Relaxed crystal structures

CsLa2AgTe4 (Cmcm), relaxed in r2SCAN+rVV10:
{"group": "Cmcm", "cell": {"a": 4.663, "b": 15.858, "c": 16.1}, "sites": [["Cs", "4c", 0, 0.8853, 0.25], ["La", "8f", 0, 0.3671, 0.5643], ["Ag", "4c", 0, 0.1604, 0.25], ["Te", "8f", 0, 0.264, 0.3918], ["Te", "4c", 0, 0.5635, 0.25], ["Te", "4a", 0, 0, 0]]}

SrLaAgTe3 (Pnma), relaxed in r2SCAN:
{"group": "Pnma", "cell": {"a": 11.896, "b": 4.538, "c": 14.91}, "sites": [["Sr", "4c", 0.7791, 0.25, -0.0066], ["La", "4c", 0.021, 0.25, 0.7426], ["Ag", "4c", 0.2341, 0.25, 0.2265], ["Te", "4c", 0.0462, 0.25, 0.1104], ["Te", "4c", 0.4083, 0.25, 0.1009], ["Te", "4c", 0.2668, 0.25, 0.8409]]}

LaAgTe2 (P21/c), relaxed in r2SCAN+rVV10:
{"group": "P2_1/c", "cell": {"a": 7.357, "b": 8.205, "c": 7.938, "beta": 96.59}, "sites": [["La", "4e", 0.3035, 0.0429, 0.2009], ["Ag", "4e", 0.0666, 0.6634, 0.0404], ["Te", "4e", 0.1123, 0.3977, 0.2892], ["Te", "4e", 0.5698, 0.2748, 0.0014]]}

AgMg2ScTe4 (I-42m), relaxed in r2SCAN:
{"group": "I-42m", "cell": {"a": 6.463, "c": 13.005}, "sites": [["Ag", "2a", 0, 0, 0], ["Sc", "2b", 0, 0, 0.5], ["Mg", "4d", 0, 0.5, 0.25], ["Te", "8i", 0.252, 0.252, 0.1255]]}

AgMgZnAlTe4 (I-4), relaxed in r2SCAN:
{"group": "I-4", "cell": {"a": 6.352, "c": 12.26}, "sites": [["Ag", "2a", 0, 0, 0], ["Al", "2b", 0, 0, 0.5], ["Mg", "2c", 0, 0.5, 0.25], ["Zn", "2d", 0, 0.5, 0.75], ["Te", "8g", 0.2709, 0.2521, 0.1243]]}

AgMg2AlTe4 (I-4), relaxed in r2SCAN:
{"group": "I-4", "cell": {"a": 6.358, "c": 12.772}, "sites": [["Ag", "2a", 0, 0, 0], ["Mg", "2b", 0, 0, 0.5], ["Al", "2c", 0, 0.5, 0.25], ["Mg", "2d", 0, 0.5, 0.75], ["Te", "8g", 0.2387, 0.2629, 0.1294]]}

AgMgZnAlTe4 (I-4), relaxed in r2SCAN+rVV10:
{"group": "I-4", "cell": {"a": 6.304, "c": 12.261}, "sites": [["Ag", "2a", 0, 0, 0], ["Zn", "2b", 0, 0, 0.5], ["Al", "2c", 0, 0.5, 0.25], ["Mg", "2d", 0, 0.5, 0.75], ["Te", "8g", 0.2478, 0.2707, 0.1246]]}

AgMgZnAlTe4 (Pc), relaxed in r2SCAN+rVV10:
{"group": "Pn", "cell": {"a": 8.883, "b": 7.566, "c": 7.262, "beta": 90}, "sites": [["Mg", "2a", 0.25, 0.3342, 0], ["Zn", "2a", 0.7464, 0.3286, 0.0007], ["Ag", "2a", -0.0026, 0.8417, 0.0034], ["Al", "2a", 0.4991, 0.825, -0.0013], ["Te", "2a", 0.2407, 0.3401, 0.3842], ["Te", "2a", 0.7559, 0.3217, 0.365], ["Te", "2a", 0.0071, 0.8462, 0.3852], ["Te", "2a", 0.4895, 0.8172, 0.3599]]}
